Relaxed surfaces of SrLa3Ga6 (Amm2)

Miller indices refer to the conventional cell with roughly a = 4.3 Å, b = 4.5 Å, c = 26.8 Å. A slab's termination, or an adsorbate's site, needn't be the most stable one. Unless it was free, the lattice is the bulk crystal's, which may come from another functional.

A (001) slab (6 Ga, 3 La and 1 Sr atoms), relaxed in r2SCAN with the first 4 atoms held:
10
Lattice="4.2962 0 0 0 4.5225 0 0 0 26.451" pbc="T T F"
La 2.148 0 11.264
Ga 0 2.261 12.537
Ga 2.148 2.261 13.784
La 0 0 15.025
La 0 0 7.862
Ga 2.148 2.261 8.639
Ga 0 2.261 10.054
Ga 2.148 2.261 16.262
Ga 0 2.261 17.59
Sr 2.148 0 18.661

A (113) slab (24 Ga, 12 La and 4 Sr atoms), relaxed in r2SCAN with the first 20 atoms held:
40
Lattice="6.2378 0 0 1.3195 14.2595 0 0 0 25.9412" pbc="T T F"
Ga 1.959 1.664 10.763
Ga 1.799 11.776 10.973
Sr 5.078 2.607 11.09
Ga 6.558 7.745 11.224
La 4.918 12.949 11.38
La 3.439 8.885 11.619
Ga 1.799 14.12 11.786
La 1.959 5.121 11.962
Ga 6.558 10.089 12.036
Ga 5.078 5.91 12.235
Ga 5.238 0.643 13.706
Ga 5.078 10.756 13.916
Sr 2.119 1.586 14.033
Ga 3.599 6.725 14.166
La 1.959 11.928 14.323
La 6.718 7.865 14.562
Ga 5.078 13.1 14.729
La 5.238 4.101 14.905
Ga 3.599 9.068 14.979
Ga 2.119 4.889 15.178
Ga 5.093 2.665 8.029
Sr 1.929 3.596 7.996
Ga 5.093 12.68 8.244
Ga 3.497 8.673 8.433
La 1.724 13.976 8.509
La 6.454 9.882 8.718
Ga 3.52 0.847 8.77
La 4.969 6.079 9.009
Ga 3.341 11.081 9.08
Ga 1.906 6.897 9.339
Ga 3.582 13.946 16.711
Ga 2.09 9.71 16.876
Sr 5.359 0.564 17.143
Ga 0.592 5.721 17.142
La 5.23 10.918 17.22
La 3.731 6.824 17.466
Ga 2.068 12.114 17.489
Ga 6.602 8.122 17.738
La 2.217 3.117 17.793
Ga 5.206 3.887 17.924

A (115) slab (24 Ga, 12 La and 4 Sr atoms), relaxed in r2SCAN with the first 18 atoms held:
40
Lattice="6.2378 0 0 -1.9593 15.5608 0 0 0 25.4882" pbc="T T F"
La 4.918 4.693 10.746
Ga 4.758 11.415 11.033
La 0.16 8.454 11.12
Ga 1.799 5.416 11.163
Ga 0 15.527 11.611
La 1.639 12.49 11.654
Ga 3.279 9.557 11.758
Sr 5.078 0.83 12.111
Ga -1.479 13.563 12.275
Ga 0.32 5.851 13.213
La 1.959 3.134 13.442
Ga 1.799 9.856 13.73
La 3.439 6.895 13.817
Ga 5.078 3.857 13.86
Ga 3.279 13.968 14.308
La -1.32 10.931 14.351
Ga 0.32 7.998 14.455
Sr 0.16 14.832 14.807
Ga 0.171 8.906 7.964
La 1.628 6.325 8.077
Ga 4.846 6.982 8.543
La 3.163 9.996 8.466
Ga 1.819 12.83 8.522
Ga 0.053 11.131 9.045
La -1.562 14.047 9.014
Ga 5.119 1.462 9.139
Sr 1.948 2.318 9.331
Ga 1.581 15.085 9.522
Ga 3.23 7.438 10.488
Ga 1.866 11.973 14.982
Ga 3.53 4.295 15.936
La 5.167 1.666 16.065
Ga 1.91 2.336 16.342
Ga 5.024 8.214 16.411
La 0.436 5.317 16.476
Ga 3.312 6.507 16.989
La 1.948 9.339 17.046
Ga 0.321 12.2 16.976
Ga -1.286 10.411 17.543
Sr 3.432 13.143 17.586

A (111) slab (24 Ga, 12 La and 4 Sr atoms), relaxed in r2SCAN with the first 14 atoms held:
40
Lattice="6.2378 0 0 -1.6394 13.562 0 0 0 27.4277" pbc="T T F"
Ga 0.32 9.574 12.033
La 3.439 10.773 12.172
Ga 0.32 12.038 12.318
Ga 1.959 3.537 12.903
Sr 5.078 4.529 13.018
La 1.959 7.173 13.324
Ga 5.078 8.002 13.419
Ga -1.16 13.097 14.008
La 3.599 0.768 14.151
Ga 0.48 2 14.293
Ga 3.599 9.217 15.128
La 0.48 10.415 15.266
Ga 3.599 11.68 15.412
Ga 5.238 3.18 15.997
Ga 0.436 0.15 8.003
La 3.315 1.396 8.09
Ga 0.105 2.554 8.332
Ga 3.443 9.875 9.111
La 0.163 11.133 9.119
Ga 3.303 12.363 9.245
Ga 4.867 3.996 9.734
Sr 1.763 4.927 9.732
La 4.904 7.473 10.23
Ga 1.858 8.344 10.384
Ga 1.752 13.459 10.887
Ga 3.359 2.399 11.127
La 0.283 1.109 11.177
Sr 2.11 4.233 16.022
La 5.231 6.752 16.381
Ga 2.131 7.683 16.528
Ga 2.037 12.732 17.072
La 0.649 0.465 17.274
Ga 3.716 1.663 17.408
Ga 0.549 8.866 18.227
La 3.715 10.013 18.338
Ga 0.335 11.336 18.312
Ga 2.135 3.089 18.854
Sr 5.282 3.787 19.373
La 2.168 6.436 19.403
Ga 5.167 7.23 19.378
